Relaxed structures from a DFT study of these cases:
- MoCl5 adsorbed on a full inhibitor layer of aniline (bound by aniline + OH* → C6H6N* + H2O; 4.5 per nm²), less one molecule per cell, on amorphous Al2O3 with 7.2 OH per nm²
- the reaction [C6H6N]* + MoCl5 → Cl* + [C6H6N]MoCl4 at a full inhibitor layer of aniline (bound by aniline + OH* → C6H6N* + H2O; 4.5 per nm²), less one molecule per cell, on amorphous Al2O3 with 7.2 OH per nm²
- the reaction O-H* + MoCl5 → O-MoCl4* + HCl at a full inhibitor layer of aniline (bound by aniline + OH* → C6H6N* + H2O; 4.5 per nm²) on amorphous Al2O3 with 7.2 OH per nm²
- the reaction O-H* + MoCl5 → O-MoCl4* + HCl at a full inhibitor layer of aniline (bound by aniline + OH* → C6H6N* + H2O; 4.5 per nm²), less one molecule per cell, on amorphous Al2O3 with 7.2 OH per nm²
- the reaction [C6H6N]* + MoCl5 → Cl* + [C6H6N]MoCl4 at a full inhibitor layer of aniline (bound by aniline + OH* → C6H6N* + H2O; 4.5 per nm²) on amorphous Al2O3 with 7.2 OH per nm²
- MoCl5 adsorbed on a full inhibitor layer of aniline (bound by aniline + OH* → C6H6N* + H2O; 4.5 per nm²) on amorphous Al2O3 with 7.2 OH per nm²
- the reaction MoCl5 → MoCl4* + Cl* at a full inhibitor layer of aniline (bound by aniline + OH* → C6H6N* + H2O; 4.5 per nm²) on amorphous Al2O3 with 7.2 OH per nm²

They can include metastable forms and reference structures, such as a clean host or a free molecule. Learned potentials proposed many of the starting structures, and made any amorphous part.

A slab (Al36C30Cl5H39MoN5O56, net moment 1 μB), relaxed in r2SCAN+rVV10 with the first 52 atoms held:
172
Lattice="10.3634 0 0 -0.0736 10.699 0 0 0 32.5" pbc="T T F"
H 0.559 4.656 6
H 9.607 0.713 6.199
H 5.632 10.403 6.731
O 0.467 5.129 6.829
O 9.748 10.666 6.761
H 9.216 6.821 7.071
O 5.081 10.394 7.52
H 5.85 3.325 7.611
H 1.074 0.032 7.696
O 8.667 6.339 7.703
O 9.895 2.857 7.856
O 7.309 9.059 7.923
O 7.394 1.112 8.008
O 5.21 2.731 8.013
O 2.407 3.369 8.13
Al 9.449 4.684 8.081
Al 1.776 5.05 8.104
O 2.843 6.349 8.106
Al 8.641 10.293 8.097
O 1.708 0.529 8.281
Al 1.059 2.227 8.485
Al 5.694 1.061 8.626
O 7.882 4.029 8.639
O 9.609 8.793 8.656
Al 8.473 2.212 8.85
Al 5.698 9.097 8.78
Al 8.071 7.672 8.858
O 3.776 9.044 9.201
Al 3.864 3.176 9.336
O 0.419 4.942 9.326
O 9.387 0.712 9.424
Al 3.141 7.388 9.432
O 4.031 1.361 9.509
O 6.329 7.542 9.528
Al 2.936 10.63 9.5
O 5.972 10.427 9.972
Al 6.879 4.149 10.114
O 0.801 2.328 10.245
O 5.134 4.168 10.174
Al 10.305 8.272 10.16
O 1.593 7.613 10.329
O 9.011 7.104 10.36
O 7.605 2.534 10.503
O 2.728 4.054 10.619
Al 0.226 0.58 10.739
O 4.096 6.629 10.674
Al 0.954 4.024 10.781
O 1.936 10.629 10.955
O 7.274 5.504 11.122
Al 5.875 6.843 11.183
O 9.971 9.604 11.252
Al 4.009 4.947 11.604
Al 5.866 10.109 11.639
Al 8.895 5.932 11.712
O 10.072 4.552 11.956
Al 7.997 1.804 12.089
Al 1.993 7.284 12.083
O 9.721 1.312 12.208
O 6.367 8.458 12.215
O 4.38 10.555 12.51
O 6.871 0.528 12.594
O 2.493 5.663 12.568
O 5.243 5.955 12.613
O 0.287 7.429 12.665
Al 2.541 10.397 12.684
O 4.47 3.584 12.786
Al 10.097 9.125 12.903
O 2.745 8.546 13.069
O 7.571 3.107 13.15
O 2.315 1.419 13.332
O 8.636 5.927 13.514
O 0.873 10.24 13.532
Al 0.36 1.223 13.727
Al 3.513 2.54 13.812
Al 5.99 3.377 13.752
Al 9.738 4.35 13.826
Al 7.094 8.553 13.903
Al 5.408 0.237 14.029
O 8.841 8.58 13.976
Al 2.283 5.408 14.3
Al 5.161 6.177 14.31
O 0.265 2.891 14.362
O 5.088 1.919 14.495
O 0.584 5.518 14.542
Al 9.968 7.035 14.476
H 1.647 3.361 14.837
O 2.611 3.732 14.798
O 6.507 7.172 14.791
O 6.03 4.729 14.911
O 3.519 6.581 14.868
Al 2.878 8.336 14.948
O 3.993 9.91 14.924
O 6.674 10.037 14.851
O 9.402 0.887 14.974
Al 7.652 5.606 15.096
O 1.027 8.044 15.166
O 8.659 4.131 15.303
Al 8.106 0.051 15.825
Al 9.304 2.548 15.812
H 4.092 9.929 15.895
H 2.003 1.492 16.103
H 6.788 2.131 16.051
N 8.873 6.727 16.078
H 0.951 8.079 16.132
H 8.481 7.646 16.31
N 7.56 1.731 16.583
N 2.944 8.581 16.853
H 4.649 6.504 17.023
N 8.744 9.592 17.034
H 1.032 6.269 17.097
H 9.758 9.624 17.069
H 4.002 0.608 17.247
C 2.036 1.464 17.188
H 2.437 9.414 17.151
N 10.296 2.683 17.348
C 9.257 6.146 17.348
H 5.388 2.974 17.523
H 6.166 9.374 17.613
C 3.149 0.94 17.831
C 0.214 5.998 17.754
C 0.987 2.046 17.936
H 7.197 5.893 17.906
C 7.224 1.944 17.965
C 4.175 6.778 17.956
C 3.273 7.857 17.986
H 9.775 3.191 18.059
C 8.233 5.743 18.206
C 6.053 2.617 18.306
C 8.216 9.206 18.264
C 6.829 9.16 18.45
H 8.97 0.957 18.738
C 8.062 1.488 18.984
C 0.504 5.472 19.01
H 5.231 5.294 19.064
C 4.508 6.099 19.116
C 3.225 0.873 19.218
C 2.724 8.205 19.239
H 10.126 8.903 19.207
C 1.084 1.972 19.346
H 1.539 5.363 19.315
C 9.049 8.888 19.345
H 2.03 9.038 19.29
C 8.518 5.212 19.453
C 5.716 2.806 19.643
H 4.101 0.46 19.7
C 6.298 8.851 19.692
H 5.224 8.837 19.821
H 0.287 2.398 19.944
H 4.782 3.296 19.891
C 9.843 5.078 19.86
C 2.164 1.38 19.968
H 7.712 4.905 20.107
C 7.728 1.693 20.314
C 3.963 6.458 20.346
C 3.068 7.524 20.395
C 8.51 8.559 20.577
C 6.551 2.35 20.653
H 10.067 4.663 20.834
C 7.13 8.55 20.764
H 2.188 1.338 21.051
H 8.391 1.323 21.088
H 4.245 5.935 21.25
H 2.638 7.824 21.343
H 9.173 8.313 21.399
H 6.287 2.502 21.692
H 6.706 8.301 21.73
Cl 3.557 3.457 22.494
Cl 0.702 6.225 22.927
Cl 0.425 3.027 22.982
Mo 2.028 4.581 23.729
Cl 3.655 6.191 24.149
Cl 1.786 4.022 25.857

A slab (Al36C30Cl5H39MoN5O56, net moment 1.3 μB), relaxed in r2SCAN+rVV10 with the first 52 atoms held:
172
Lattice="10.3634 0 0 -0.0736 10.699 0 0 0 32.5" pbc="T T F"
H 0.559 4.656 6
H 9.607 0.713 6.199
H 5.632 10.403 6.731
O 0.467 5.129 6.829
O 9.748 10.666 6.761
H 9.216 6.821 7.071
O 5.081 10.394 7.52
H 5.85 3.325 7.611
H 1.074 0.032 7.696
O 8.667 6.339 7.703
O 9.895 2.857 7.856
O 7.309 9.059 7.923
O 7.394 1.112 8.008
O 5.21 2.731 8.013
O 2.407 3.369 8.13
Al 9.449 4.684 8.081
Al 1.776 5.05 8.104
O 2.843 6.349 8.106
Al 8.641 10.293 8.097
O 1.708 0.529 8.281
Al 1.059 2.227 8.485
Al 5.694 1.061 8.626
O 7.882 4.029 8.639
O 9.609 8.793 8.656
Al 8.473 2.212 8.85
Al 5.698 9.097 8.78
Al 8.071 7.672 8.858
O 3.776 9.044 9.201
Al 3.864 3.176 9.336
O 0.419 4.942 9.326
O 9.387 0.712 9.424
Al 3.141 7.388 9.432
O 4.031 1.361 9.509
O 6.329 7.542 9.528
Al 2.936 10.63 9.5
O 5.972 10.427 9.972
Al 6.879 4.149 10.114
O 0.801 2.328 10.245
O 5.134 4.168 10.174
Al 10.305 8.272 10.16
O 1.593 7.613 10.329
O 9.011 7.104 10.36
O 7.605 2.534 10.503
O 2.728 4.054 10.619
Al 0.226 0.58 10.739
O 4.096 6.629 10.674
Al 0.954 4.024 10.781
O 1.936 10.629 10.955
O 7.274 5.504 11.122
Al 5.875 6.843 11.183
O 9.971 9.604 11.252
Al 4.009 4.947 11.604
Al 5.866 10.11 11.639
Al 8.895 5.93 11.71
O 10.072 4.55 11.956
Al 7.997 1.804 12.089
Al 1.995 7.285 12.083
O 9.721 1.313 12.21
O 6.366 8.458 12.215
O 4.38 10.558 12.508
O 6.873 0.527 12.594
O 2.494 5.663 12.568
O 5.243 5.956 12.614
O 0.287 7.43 12.663
Al 2.542 10.398 12.685
O 4.469 3.584 12.786
Al 10.097 9.127 12.902
O 7.571 3.109 13.148
O 2.746 8.547 13.069
O 2.313 1.421 13.332
O 8.636 5.926 13.512
O 0.874 10.241 13.532
Al 0.359 1.222 13.73
Al 3.513 2.54 13.812
Al 5.989 3.378 13.75
Al 9.738 4.348 13.826
Al 7.094 8.554 13.902
Al 5.407 0.238 14.029
O 8.841 8.582 13.975
Al 2.284 5.408 14.299
Al 5.161 6.178 14.311
O 0.263 2.889 14.368
O 5.09 1.921 14.493
O 0.584 5.518 14.535
Al 9.969 7.036 14.468
H 1.65 3.361 14.844
O 2.612 3.732 14.8
O 6.51 7.171 14.791
O 6.03 4.729 14.909
O 3.52 6.581 14.871
O 3.994 9.916 14.921
O 6.674 10.037 14.853
O 9.401 0.883 14.981
Al 2.88 8.339 14.951
Al 7.653 5.604 15.092
O 1.027 8.047 15.163
O 8.659 4.129 15.303
Al 8.1 0.053 15.829
Al 9.303 2.547 15.815
H 4.092 9.918 15.893
H 6.788 2.134 16.036
H 1.988 1.477 16.128
N 8.877 6.723 16.071
H 0.95 8.09 16.127
H 8.475 7.634 16.314
N 7.552 1.736 16.579
N 2.962 8.595 16.852
H 1.068 6.288 16.999
H 4.712 6.555 17.048
H 2.443 9.42 17.148
N 8.727 9.598 17.054
H 9.742 9.623 17.094
C 2.022 1.458 17.213
H 3.986 0.599 17.277
C 9.305 6.144 17.326
N 10.276 2.666 17.364
H 5.388 3.022 17.474
H 6.145 9.381 17.618
C 0.277 6.015 17.686
C 3.136 0.941 17.859
H 7.27 5.838 17.946
C 0.971 2.041 17.956
C 7.196 1.958 17.955
C 4.201 6.803 17.969
C 3.278 7.861 17.988
H 9.749 3.176 18.07
C 8.318 5.72 18.215
C 6.028 2.651 18.272
C 8.194 9.209 18.278
C 6.803 9.168 18.458
H 8.914 0.951 18.765
C 0.619 5.507 18.934
C 8.004 1.488 18.992
H 5.255 5.322 19.084
C 4.514 6.11 19.129
C 3.218 0.893 19.247
H 1.664 5.414 19.201
C 2.696 8.184 19.23
H 10.1 8.884 19.224
H 1.994 9.01 19.277
C 1.072 1.984 19.367
C 9.023 8.883 19.363
C 8.656 5.209 19.458
C 5.661 2.836 19.6
H 4.094 0.483 19.73
C 6.268 8.87 19.7
H 4.729 3.338 19.827
C 9.995 5.118 19.827
H 5.193 8.858 19.825
C 2.162 1.412 19.993
H 0.268 2.409 19.957
H 7.875 4.889 20.137
C 7.636 1.684 20.315
C 3.921 6.431 20.345
C 3.011 7.484 20.384
C 6.459 2.354 20.629
C 8.48 8.565 20.594
H 10.269 4.744 20.805
C 7.097 8.572 20.776
H 8.266 1.294 21.107
H 2.197 1.384 21.076
H 4.173 5.882 21.245
H 2.533 7.757 21.318
H 9.133 8.308 21.421
H 6.168 2.489 21.664
H 6.673 8.339 21.744
Cl 7.082 5.394 22.763
Cl 10.176 2.973 22.89
Cl 10.148 6.157 23.369
Mo 8.728 4.378 23.918
Cl 7.318 2.559 24.276
Cl 8.985 4.736 26.094

A slab (Al36C30Cl5H39MoN5O56, net moment 1 μB), relaxed in r2SCAN+rVV10 with the first 52 atoms held:
172
Lattice="10.3634 0 0 -0.0736 10.699 0 0 0 32.5" pbc="T T F"
H 0.559 4.656 6
H 9.607 0.713 6.199
H 5.632 10.403 6.731
O 0.467 5.129 6.829
O 9.748 10.666 6.761
H 9.216 6.821 7.071
O 5.081 10.394 7.52
H 5.85 3.325 7.611
H 1.074 0.032 7.696
O 8.667 6.339 7.703
O 9.895 2.857 7.856
O 7.309 9.059 7.923
O 7.394 1.112 8.008
O 5.21 2.731 8.013
O 2.407 3.369 8.13
Al 9.449 4.684 8.081
Al 1.776 5.05 8.104
O 2.843 6.349 8.106
Al 8.641 10.293 8.097
O 1.708 0.529 8.281
Al 1.059 2.227 8.485
Al 5.694 1.061 8.626
O 7.882 4.029 8.639
O 9.609 8.793 8.656
Al 8.473 2.212 8.85
Al 5.698 9.097 8.78
Al 8.071 7.672 8.858
O 3.776 9.044 9.201
Al 3.864 3.176 9.336
O 0.419 4.942 9.326
O 9.387 0.712 9.424
Al 3.141 7.388 9.432
O 4.031 1.361 9.509
O 6.329 7.542 9.528
Al 2.936 10.63 9.5
O 5.972 10.427 9.972
Al 6.879 4.149 10.114
O 0.801 2.328 10.245
O 5.134 4.168 10.174
Al 10.305 8.272 10.16
O 1.593 7.613 10.329
O 9.011 7.104 10.36
O 7.605 2.534 10.503
O 2.728 4.054 10.619
Al 0.226 0.58 10.739
O 4.096 6.629 10.674
Al 0.954 4.024 10.781
O 1.936 10.629 10.955
O 7.274 5.504 11.122
Al 5.875 6.843 11.183
O 9.971 9.604 11.252
Al 4.009 4.947 11.604
Al 5.866 10.111 11.639
Al 8.894 5.932 11.711
O 10.071 4.551 11.955
Al 7.998 1.805 12.09
Al 1.994 7.284 12.082
O 9.722 1.314 12.206
O 6.367 8.459 12.215
O 4.379 10.558 12.509
O 6.87 0.53 12.593
O 2.493 5.662 12.566
O 5.243 5.956 12.613
O 0.287 7.429 12.664
Al 2.541 10.398 12.683
O 4.472 3.584 12.785
Al 10.097 9.125 12.903
O 2.744 8.547 13.068
O 7.573 3.11 13.15
O 2.312 1.422 13.329
O 8.635 5.926 13.515
O 0.873 10.241 13.531
Al 0.36 1.224 13.726
Al 3.513 2.54 13.809
Al 5.991 3.376 13.753
Al 9.735 4.349 13.825
Al 7.095 8.553 13.903
Al 5.409 0.237 14.028
O 8.841 8.578 13.973
Al 2.282 5.41 14.298
Al 5.162 6.178 14.31
O 0.263 2.891 14.366
O 5.088 1.918 14.493
O 0.583 5.518 14.538
Al 9.969 7.036 14.473
H 1.65 3.363 14.84
O 2.612 3.734 14.793
O 6.51 7.171 14.792
O 6.029 4.729 14.91
O 3.52 6.581 14.866
Al 2.879 8.337 14.948
O 4.001 9.903 14.922
O 6.676 10.037 14.85
O 9.395 0.889 14.968
Al 7.652 5.606 15.099
O 1.029 8.044 15.163
O 8.659 4.13 15.304
Al 8.103 0.053 15.825
Al 9.305 2.547 15.808
H 4.103 9.919 15.892
H 2.001 1.52 16.071
H 6.784 2.137 16.056
N 8.877 6.724 16.08
H 0.952 8.081 16.129
H 8.483 7.64 16.318
N 7.555 1.733 16.585
N 2.947 8.583 16.855
H 4.637 6.49 17.026
N 8.753 9.597 17.029
H 1.046 6.257 17.068
H 9.766 9.64 17.06
H 4.029 0.658 17.177
C 2.046 1.471 17.155
H 2.448 9.42 17.154
C 9.274 6.138 17.344
N 10.292 2.656 17.353
H 5.402 3.004 17.53
H 6.178 9.356 17.627
C 0.236 5.982 17.732
C 3.175 0.957 17.776
C 0.994 2.02 17.921
H 7.22 5.891 17.929
C 7.223 1.944 17.968
C 4.167 6.771 17.959
C 3.273 7.855 17.988
H 9.765 3.139 18.077
C 8.26 5.734 18.213
C 6.061 2.632 18.312
C 8.235 9.198 18.26
C 6.85 9.138 18.456
H 8.954 0.931 18.738
C 8.053 1.471 18.985
C 0.542 5.443 18.979
H 5.219 5.284 19.067
C 4.499 6.092 19.12
C 3.264 0.863 19.161
C 2.728 8.208 19.241
H 10.155 8.907 19.187
C 1.103 1.918 19.329
H 1.58 5.327 19.268
C 9.079 8.879 19.333
H 2.042 9.047 19.292
C 8.561 5.191 19.452
H 4.151 0.455 19.627
C 5.724 2.816 19.649
C 6.331 8.815 19.699
C 9.89 5.046 19.839
H 5.258 8.79 19.836
C 2.199 1.332 19.93
H 0.305 2.318 19.944
H 4.796 3.315 19.899
H 7.762 4.883 20.115
C 7.719 1.671 20.317
C 3.958 6.455 20.35
C 3.068 7.525 20.397
C 8.552 8.536 20.566
C 6.55 2.341 20.658
H 10.126 4.619 20.805
C 7.173 8.51 20.762
H 2.234 1.268 21.01
H 8.376 1.287 21.089
H 4.238 5.932 21.255
H 2.64 7.829 21.346
H 9.224 8.29 21.381
H 6.284 2.489 21.698
H 6.759 8.249 21.728
Cl 3.519 3.442 22.451
Cl 0.688 6.191 22.931
Cl 0.391 2.993 22.955
Mo 1.998 4.533 23.723
Cl 3.628 6.127 24.19
Cl 1.758 3.923 25.84

A slab (Al36C30H39N5O56), relaxed in r2SCAN+rVV10 with the first 52 atoms held:
166
Lattice="10.3634 0 0 -0.0736 10.699 0 0 0 30" pbc="T T F"
H 0.559 4.656 6
H 9.607 0.713 6.199
H 5.632 10.403 6.731
O 0.467 5.129 6.829
O 9.748 10.666 6.761
H 9.216 6.821 7.071
O 5.081 10.394 7.52
H 5.85 3.325 7.611
H 1.074 0.032 7.696
O 8.667 6.339 7.703
O 9.895 2.857 7.856
O 7.309 9.059 7.923
O 7.394 1.112 8.008
O 5.21 2.731 8.013
O 2.407 3.369 8.13
Al 9.449 4.684 8.081
Al 1.776 5.05 8.104
O 2.843 6.349 8.106
Al 8.641 10.293 8.097
O 1.708 0.529 8.281
Al 1.059 2.227 8.485
Al 5.694 1.061 8.626
O 7.882 4.029 8.639
O 9.609 8.793 8.656
Al 8.473 2.212 8.85
Al 5.698 9.097 8.78
Al 8.071 7.672 8.858
O 3.776 9.044 9.201
Al 3.864 3.176 9.336
O 0.419 4.942 9.326
O 9.387 0.712 9.424
Al 3.141 7.388 9.432
O 4.031 1.361 9.509
O 6.329 7.542 9.528
Al 2.936 10.63 9.5
O 5.972 10.427 9.972
Al 6.879 4.149 10.114
O 0.801 2.328 10.245
O 5.134 4.168 10.174
Al 10.305 8.272 10.16
O 1.593 7.613 10.329
O 9.011 7.104 10.36
O 7.605 2.534 10.503
O 2.728 4.054 10.619
Al 0.226 0.58 10.739
O 4.096 6.629 10.674
Al 0.954 4.024 10.781
O 1.936 10.629 10.955
O 7.274 5.504 11.122
Al 5.875 6.843 11.183
O 9.971 9.604 11.252
Al 4.009 4.947 11.604
Al 5.867 10.111 11.64
Al 8.894 5.932 11.712
O 10.071 4.552 11.956
Al 7.997 1.805 12.09
Al 1.993 7.285 12.083
O 9.721 1.315 12.206
O 6.367 8.459 12.215
O 4.379 10.558 12.508
O 6.872 0.529 12.593
O 2.491 5.662 12.565
O 5.243 5.955 12.612
O 0.286 7.428 12.665
Al 2.541 10.398 12.683
O 4.471 3.583 12.784
Al 10.096 9.125 12.903
O 7.571 3.111 13.149
O 2.743 8.547 13.069
O 2.313 1.421 13.327
O 8.635 5.927 13.516
O 0.871 10.242 13.531
Al 0.359 1.225 13.725
Al 3.512 2.54 13.81
Al 5.989 3.375 13.751
Al 9.737 4.35 13.825
Al 7.093 8.553 13.903
Al 5.405 0.235 14.03
O 8.84 8.578 13.975
Al 2.281 5.408 14.296
Al 5.16 6.177 14.309
O 0.267 2.893 14.362
O 5.088 1.919 14.493
O 0.582 5.521 14.54
Al 9.967 7.038 14.476
H 1.646 3.362 14.838
O 2.611 3.734 14.794
O 6.508 7.17 14.791
O 6.027 4.728 14.91
O 3.518 6.58 14.864
O 4.001 9.903 14.92
O 6.676 10.038 14.851
O 9.393 0.894 14.966
Al 2.879 8.337 14.951
Al 7.65 5.602 15.094
O 1.026 8.047 15.167
O 8.659 4.128 15.305
Al 8.103 0.058 15.822
Al 9.315 2.549 15.816
H 4.109 9.902 15.891
H 2.012 1.519 16.071
H 6.777 2.143 16.054
N 8.867 6.719 16.086
H 0.941 8.118 16.129
H 8.472 7.636 16.322
N 7.546 1.736 16.584
N 2.973 8.581 16.854
H 1.04 6.246 17.037
H 4.645 6.472 17.012
N 8.754 9.608 17.031
H 9.766 9.683 17.078
H 4.032 0.643 17.167
C 2.054 1.467 17.154
H 2.487 9.422 17.163
N 10.296 2.655 17.349
C 9.275 6.142 17.349
H 5.393 2.998 17.544
H 6.18 9.278 17.596
C 0.241 5.985 17.719
C 3.184 0.945 17.772
C 1.002 2.015 17.917
C 4.155 6.733 17.941
C 7.219 1.941 17.964
H 7.23 5.894 17.967
C 3.271 7.823 17.978
H 9.777 3.147 18.07
C 8.273 5.748 18.238
C 6.057 2.623 18.32
C 8.232 9.202 18.258
C 6.848 9.093 18.436
H 8.959 0.934 18.72
C 8.054 1.462 18.976
H 5.167 5.201 19.02
C 0.565 5.467 18.968
C 4.456 6.014 19.088
C 3.282 0.851 19.154
H 1.607 5.347 19.236
C 2.714 8.15 19.23
H 10.145 8.984 19.216
C 1.119 1.91 19.322
C 9.069 8.92 19.345
H 2.046 9.003 19.296
C 8.592 5.231 19.484
H 4.168 0.435 19.616
C 5.72 2.79 19.659
C 6.321 8.757 19.674
H 5.248 8.691 19.791
C 2.225 1.332 19.92
H 0.316 2.307 19.932
H 4.787 3.278 19.912
C 9.927 5.098 19.855
H 7.799 4.934 20.159
C 7.717 1.64 20.309
C 3.893 6.345 20.315
C 3.022 7.429 20.373
C 8.536 8.567 20.574
C 6.546 2.301 20.661
H 10.184 4.698 20.829
C 7.158 8.492 20.752
H 2.268 1.267 21.003
H 8.37 1.234 21.072
H 4.143 5.782 21.207
H 2.571 7.717 21.316
H 9.205 8.347 21.398
H 6.273 2.421 21.702
H 6.738 8.22 21.712

A slab (Al36C24ClH33N4O56), relaxed in r2SCAN+rVV10 with the first 52 atoms held:
154
Lattice="10.3634 0 0 -0.0736 10.699 0 0 0 32.5" pbc="T T F"
H 0.559 4.656 6
H 9.607 0.713 6.199
H 5.632 10.403 6.731
O 0.467 5.129 6.829
O 9.748 10.666 6.761
H 9.216 6.821 7.071
O 5.081 10.394 7.52
H 5.85 3.325 7.611
H 1.074 0.032 7.696
O 8.667 6.339 7.703
O 9.895 2.857 7.856
O 7.309 9.059 7.923
O 7.394 1.112 8.008
O 5.21 2.731 8.013
O 2.407 3.369 8.13
Al 9.449 4.684 8.081
Al 1.776 5.05 8.104
O 2.843 6.349 8.106
Al 8.641 10.293 8.097
O 1.708 0.529 8.281
Al 1.059 2.227 8.485
Al 5.694 1.061 8.626
O 7.882 4.029 8.639
O 9.609 8.793 8.656
Al 8.473 2.212 8.85
Al 5.698 9.097 8.78
Al 8.071 7.672 8.858
O 3.776 9.044 9.201
Al 3.864 3.176 9.336
O 0.419 4.942 9.326
O 9.387 0.712 9.424
Al 3.141 7.388 9.432
O 4.031 1.361 9.509
O 6.329 7.542 9.528
Al 2.936 10.63 9.5
O 5.972 10.427 9.972
Al 6.879 4.149 10.114
O 0.801 2.328 10.245
O 5.134 4.168 10.174
Al 10.305 8.272 10.16
O 1.593 7.613 10.329
O 9.011 7.104 10.36
O 7.605 2.534 10.503
O 2.728 4.054 10.619
Al 0.226 0.58 10.739
O 4.096 6.629 10.674
Al 0.954 4.024 10.781
O 1.936 10.629 10.955
O 7.274 5.504 11.122
Al 5.875 6.843 11.183
O 9.971 9.604 11.252
Al 4.009 4.947 11.604
Al 5.898 10.095 11.638
Al 8.887 5.957 11.702
Al 8.049 1.697 12.045
O 10.101 4.637 11.96
Al 1.994 7.304 12.099
O 9.768 1.31 12.174
O 6.33 8.408 12.177
O 7.101 0.333 12.495
O 4.421 10.572 12.501
O 2.48 5.657 12.581
O 5.243 5.931 12.602
O 0.316 7.523 12.749
Al 2.545 10.411 12.729
O 4.45 3.573 12.792
Al 10.059 9.215 12.915
O 2.794 8.532 13.075
O 2.237 1.525 13.163
O 7.531 2.799 13.395
O 8.668 6.023 13.498
O 0.887 10.264 13.55
Al 0.403 1.258 13.749
Al 3.42 2.561 13.797
Al 5.908 3.335 13.814
Al 7.049 8.584 13.829
Al 9.85 4.536 13.853
O 8.795 8.67 13.995
Al 5.125 0.184 14.146
O 10.338 2.913 14.194
Al 2.311 5.45 14.319
Al 5.146 6.191 14.291
O 4.973 1.902 14.511
Al 9.996 7.168 14.527
O 0.636 5.636 14.62
O 9.198 0.83 14.744
O 6.498 7.194 14.744
O 6.437 9.988 14.818
O 3.455 10.234 14.774
Al 8.639 2.546 14.937
O 2.753 3.821 14.891
O 6.031 4.745 14.883
O 3.527 6.618 14.861
Al 2.875 8.396 14.978
Al 7.638 5.716 15.066
O 8.639 4.275 15.262
O 1.049 8.143 15.29
H 3.031 0.127 15.422
H 2.201 3.363 15.569
Al 7.954 0.029 15.677
H 6.366 1.987 16.092
N 8.852 6.831 16.082
H 0.951 8.212 16.25
Cl 1.812 1.334 16.303
N 7.348 1.788 16.261
H 8.448 7.748 16.303
N 3.341 8.597 16.783
H 0.99 6.156 17.002
H 4.582 6.196 17.004
N 8.652 9.734 16.974
H 9.656 9.888 16.968
H 3.114 9.537 17.099
H 9.75 1.972 17.449
C 9.235 6.278 17.366
C 7.599 2.033 17.657
C 0.189 6.009 17.714
H 6.13 9.273 17.694
C 4.137 6.566 17.918
C 3.456 7.797 17.913
H 7.194 6.282 18.047
C 8.907 2.062 18.131
H 5.515 2.129 18.175
C 8.225 6.049 18.302
C 8.21 9.414 18.257
C 6.536 2.158 18.547
C 6.85 9.2 18.508
C 0.495 5.544 18.99
H 4.858 4.905 19.053
C 4.3 5.836 19.089
C 2.932 8.234 19.146
H 10.176 9.424 19.128
H 1.53 5.352 19.245
H 2.401 9.182 19.176
C 9.117 9.27 19.315
C 9.143 2.156 19.494
C 8.531 5.599 19.574
C 6.417 8.859 19.781
H 10.166 2.159 19.852
C 6.782 2.267 19.909
C 9.854 5.35 19.924
H 5.363 8.685 19.95
H 7.734 5.446 20.291
C 3.787 6.294 20.298
C 3.095 7.502 20.31
C 8.085 2.248 20.389
H 5.948 2.344 20.597
C 8.677 8.926 20.582
C 7.323 8.72 20.826
H 10.097 4.997 20.919
H 3.925 5.725 21.209
H 2.678 7.88 21.237
H 9.4 8.81 21.381
H 8.275 2.311 21.453
H 6.978 8.443 21.815

A molecule (C6Cl4H6MoN, net moment 1 μB), relaxed in r2SCAN+rVV10:
18
C6Cl4H6MoN
N -1.07 -0.37 0.819
C -0.059 0.296 0.114
C 0.277 -0.05 -1.196
C 1.263 0.661 -1.86
C 1.918 1.716 -1.235
C 1.57 2.073 0.064
C 0.583 1.374 0.737
H -1.547 0.246 1.473
H -0.252 -0.853 -1.69
H 1.516 0.393 -2.878
H 2.689 2.265 -1.76
H 2.07 2.898 0.555
H 0.312 1.642 1.752
Mo -1.723 -2.153 0.961
Cl -3.53 -1.238 2.128
Cl 0.15 -3.04 -0.051
Cl -3.038 -2.633 -0.81
Cl -1.127 -3.228 2.878
